Relaxed structures: Fm-3m Cu(111) on P-3c1 Mg4Ta2O9(0001)

4 cells of Cu(111) on 1 of Mg4Ta2O9(0001), with [01-1] along [11-20]; the film is strained by +1.7% and +1.7% in the plane and −1.1% along its normal. The learned potential PET-MAD placed the film on the substrate, for up to three pairs of terminations. DFT then relaxed up to 6 Å on each side of the interface, with the rest of the substrate held and the rest of the film rigid, and the same atoms of each slab alone.

The interface (Cu24Mg12O27Ta6), relaxed in r2SCAN+rVV10:
69
Lattice="5.1353 0 0 -2.5676 4.4473 0 0 0 46.08" pbc="T T F"
Mg 0 2.961 7.139
O 1.677 0.121 7.526
O 4.188 1.387 7.523
O 1.836 2.927 7.526
Ta 2.567 4.443 8.357
Mg 2.567 1.479 8.888
O 0.747 1.298 9.842
O 3.316 3.148 9.845
O 1.068 4.444 9.843
Mg -0.001 2.964 10.711
Ta 0 0 11.337
O -0.748 1.55 12.157
O 1.6 3.025 12.157
O -0.851 4.32 12.157
Mg 2.568 1.482 13.11
Mg 0 2.965 13.561
O 3.419 0.127 14.514
O 0.968 1.423 14.514
O 3.316 2.897 14.514
Ta 0 0 15.324
Mg 2.568 1.482 15.993
O 1.486 0 16.825
O -0.743 1.287 16.825
O 1.825 3.161 16.825
Mg 0 2.965 17.658
Ta 0 0 18.327
O 0.748 1.55 19.137
O -1.6 3.025 19.137
O 0.851 4.32 19.137
Mg 2.568 1.482 20.09
Mg 0 2.965 20.541
O 1.716 0.127 21.494
O 4.167 1.423 21.494
O 1.819 2.897 21.494
Ta 0 0 22.307
Mg 2.567 1.483 22.95
O 3.633 0 23.81
O 0.748 1.298 23.812
O -1.815 3.149 23.808
Mg -0.002 2.963 24.779
Ta 2.565 4.445 25.288
O -0.722 1.512 26.143
O 1.612 3.056 26.117
O -0.9 4.305 26.142
Mg 2.563 1.478 26.611
Cu -0.127 1.559 28.792
Cu 1.203 3.742 28.825
Cu -1.345 3.803 28.799
Cu 2.475 1.556 29.097
Cu 5.054 0.074 30.824
Cu 2.488 0.032 30.914
Cu -1.338 2.323 30.907
Cu 1.158 2.307 30.915
Cu 1.226 0.794 32.905
Cu 3.802 0.795 32.898
Cu -0.058 3.02 32.949
Cu 2.51 3.025 32.902
Cu -0.041 1.529 34.94
Cu 2.526 1.529 34.94
Cu -1.325 3.753 34.94
Cu 1.243 3.753 34.94
Cu 2.53 0.039 36.951
Cu 5.098 0.039 36.951
Cu 1.247 2.263 36.951
Cu 3.814 2.263 36.951
Cu 1.246 0.781 38.952
Cu 3.814 0.781 38.952
Cu -0.037 3.005 38.952
Cu 2.53 3.005 38.952

The strained slab of Fm-3m Cu(111) alone (Cu24), relaxed in r2SCAN+rVV10:
24
Lattice="5.1353 0 0 -2.5676 4.4473 0 0 0 23.04" pbc="T T F"
Cu -0.107 1.565 6.48
Cu 2.461 1.565 6.48
Cu -1.391 3.789 6.48
Cu 1.177 3.789 6.48
Cu 2.461 0.083 8.479
Cu 5.029 0.083 8.479
Cu 1.177 2.306 8.479
Cu 3.745 2.306 8.479
Cu 1.194 0.815 10.501
Cu 3.762 0.815 10.501
Cu -0.089 3.039 10.501
Cu 2.478 3.039 10.501
Cu -0.083 1.554 12.523
Cu 2.485 1.554 12.523
Cu -1.366 3.778 12.523
Cu 1.201 3.778 12.523
Cu 2.489 0.064 14.534
Cu 5.057 0.064 14.534
Cu 1.205 2.288 14.534
Cu 3.773 2.288 14.534
Cu 1.205 0.806 16.535
Cu 3.773 0.806 16.535
Cu -0.079 3.03 16.535
Cu 2.489 3.03 16.535
